Relaxed crystal structures

HfMnSi2 (Pbam), relaxed in r2SCAN:
{"group": "Pbam", "cell": {"a": 8.973, "b": 9.773, "c": 7.866}, "sites": [["Hf", "4g", 0.169, 0.1805, 0], ["Hf", "8i", 0.1734, 0.4523, 0.246], ["Mn", "4e", 0, 0, 0.2449], ["Mn", "8i", 0.0833, 0.7489, 0.2483], ["Si", "4g", 0.0384, 0.6184, 0], ["Si", "4g", 0.1243, 0.8965, 0], ["Si", "4h", 0.0441, 0.6217, 0.5], ["Si", "4h", 0.1102, 0.8972, 0.5], ["Si", "8i", 0.1657, 0.1803, 0.3507]]}

HfZrPd2 (Amm2), relaxed in r2SCAN:
{"group": "Amm2", "cell": {"a": 4.345, "b": 3.331, "c": 10.36}, "sites": [["Hf", "2a", 0, 0, 0.142], ["Pd", "2a", 0, 0, 0.412], ["Zr", "2b", 0.5, 0, 0.8592], ["Pd", "2b", 0.5, 0, 0.5904]]}

HfZrNi2 (Amm2), relaxed in r2SCAN:
{"group": "Amm2", "cell": {"a": 4.044, "b": 3.239, "c": 9.929}, "sites": [["Hf", "2a", 0, 0, 0.14], ["Ni", "2a", 0, 0, 0.4187], ["Zr", "2b", 0.5, 0, 0.8624], ["Ni", "2b", 0.5, 0, 0.5856]]}

HfZrNi2 (Amm2), relaxed in PBEsol:
{"group": "Amm2", "cell": {"a": 4.02, "b": 3.233, "c": 9.804}, "sites": [["Hf", "2a", 0, 0, 0.14], ["Ni", "2a", 0, 0, 0.4179], ["Zr", "2b", 0.5, 0, 0.8612], ["Ni", "2b", 0.5, 0, 0.5845]]}

PaHfRh2 (Fm-3m), relaxed in r2SCAN:
{"group": "Fm-3m", "cell": {"a": 6.711}, "sites": [["Hf", "4a", 0, 0, 0], ["Pa", "4b", 0.5, 0.5, 0.5], ["Rh", "8c", 0.25, 0.25, 0.25]]}

PaHfRu2 (Fm-3m), relaxed in r2SCAN:
{"group": "Fm-3m", "cell": {"a": 6.666}, "sites": [["Hf", "4a", 0, 0, 0], ["Pa", "4b", 0.5, 0.5, 0.5], ["Ru", "8c", 0.25, 0.25, 0.25]]}

HfMnRh2 (Fm-3m), no spin, relaxed in r2SCAN:
{"group": "Fm-3m", "cell": {"a": 6.196}, "sites": [["Hf", "4a", 0, 0, 0], ["Mn", "4b", 0.5, 0.5, 0.5], ["Rh", "8c", 0.25, 0.25, 0.25]]}

HfMnPt2 (I4/mmm), relaxed in r2SCAN:
{"group": "I4/mmm", "cell": {"a": 4.111, "c": 7.7}, "sites": [["Hf", "2a", 0, 0, 0], ["Mn", "2b", 0, 0, 0.5], ["Pt", "4d", 0, 0.5, 0.25]]}

HfMnPd2 (I4/mmm), relaxed in r2SCAN:
{"group": "I4/mmm", "cell": {"a": 4.098, "c": 7.719}, "sites": [["Hf", "2a", 0, 0, 0], ["Mn", "2b", 0, 0, 0.5], ["Pd", "4d", 0, 0.5, 0.25]]}

HfFeRh2 (Fm-3m), relaxed in r2SCAN:
{"group": "Fm-3m", "cell": {"a": 6.241}, "sites": [["Hf", "4a", 0, 0, 0], ["Fe", "4b", 0.5, 0.5, 0.5], ["Rh", "8c", 0.25, 0.25, 0.25]]}

ThHfPt2 (P21/m), relaxed in r2SCAN:
{"group": "P2_1/m", "cell": {"a": 7.389, "b": 4.383, "c": 5.59, "beta": 108.17}, "sites": [["Hf", "2e", 0.0639, 0.25, 0.283], ["Th", "2e", 0.5763, 0.25, 0.2747], ["Pt", "2e", 0.17, 0.25, 0.8087], ["Pt", "2e", 0.7375, 0.25, 0.8178]]}

ThHfPt2 (Pmn21), no spin, relaxed in r2SCAN:
{"group": "Pmn2_1", "cell": {"a": 4.414, "b": 7.005, "c": 5.557}, "sites": [["Hf", "2a", 0, 0.9339, 0.135], ["Th", "2a", 0, 0.4248, 0.3476], ["Pt", "2a", 0, 0.8298, 0.6571], ["Pt", "2a", 0, 0.258, 0.825]]}

ThHfPt2 (P21/m), no spin, relaxed in r2SCAN:
{"group": "P2_1/m", "cell": {"a": 14.745, "b": 4.371, "c": 5.65, "beta": 108.92}, "sites": [["Hf", "2e", 0.143, 0.25, 0.2627], ["Hf", "2e", 0.9242, 0.25, 0.2959], ["Th", "2e", 0.3985, 0.25, 0.2586], ["Th", "2e", 0.6811, 0.25, 0.2937], ["Pt", "2e", 0.9788, 0.25, 0.8188], ["Pt", "2e", 0.1953, 0.25, 0.7925], ["Pt", "2e", 0.4709, 0.25, 0.8026], ["Pt", "2e", 0.7565, 0.25, 0.8333]]}

ThHfPt2 (Pnma), no spin, relaxed in r2SCAN:
{"group": "Pnma", "cell": {"a": 13.987, "b": 4.372, "c": 5.636}, "sites": [["Th", "4c", 0.0378, 0.25, 0.2408], ["Hf", "4c", 0.7829, 0.25, 0.4715], ["Pt", "4c", 0.8358, 0.25, 0.9472], ["Pt", "4c", 0.1203, 0.25, 0.7125]]}

ThHfPt2 (Pnma), no spin, relaxed in r2SCAN:
{"group": "Pnma", "cell": {"a": 14.116, "b": 4.387, "c": 5.548}, "sites": [["Hf", "4c", 0.0329, 0.25, 0.2563], ["Th", "4c", 0.7885, 0.25, 0.4511], ["Pt", "4c", 0.0843, 0.25, 0.7388], ["Pt", "4c", 0.8688, 0.25, 0.9316]]}

ThHfIr2 (P21/m), relaxed in r2SCAN:
{"group": "P2_1/m", "cell": {"a": 7.368, "b": 4.35, "c": 5.468, "beta": 109.61}, "sites": [["Hf", "2e", 0.0644, 0.25, 0.2881], ["Th", "2e", 0.5796, 0.25, 0.2779], ["Ir", "2e", 0.1712, 0.25, 0.8135], ["Ir", "2e", 0.7368, 0.25, 0.8118]]}

HfMnRh2 (P4/mmm), relaxed in r2SCAN:
{"group": "P4/mmm", "cell": {"a": 3.21, "c": 6.12}, "sites": [["Hf", "1a", 0, 0, 0], ["Mn", "1b", 0, 0, 0.5], ["Rh", "2h", 0.5, 0.5, 0.253]]}

HfMnRh2 (P4/mmm), relaxed in r2SCAN:
{"group": "P4/mmm", "cell": {"a": 4.306, "c": 3.359}, "sites": [["Hf", "1a", 0, 0, 0], ["Mn", "1c", 0.5, 0.5, 0], ["Rh", "2e", 0, 0.5, 0.5]]}
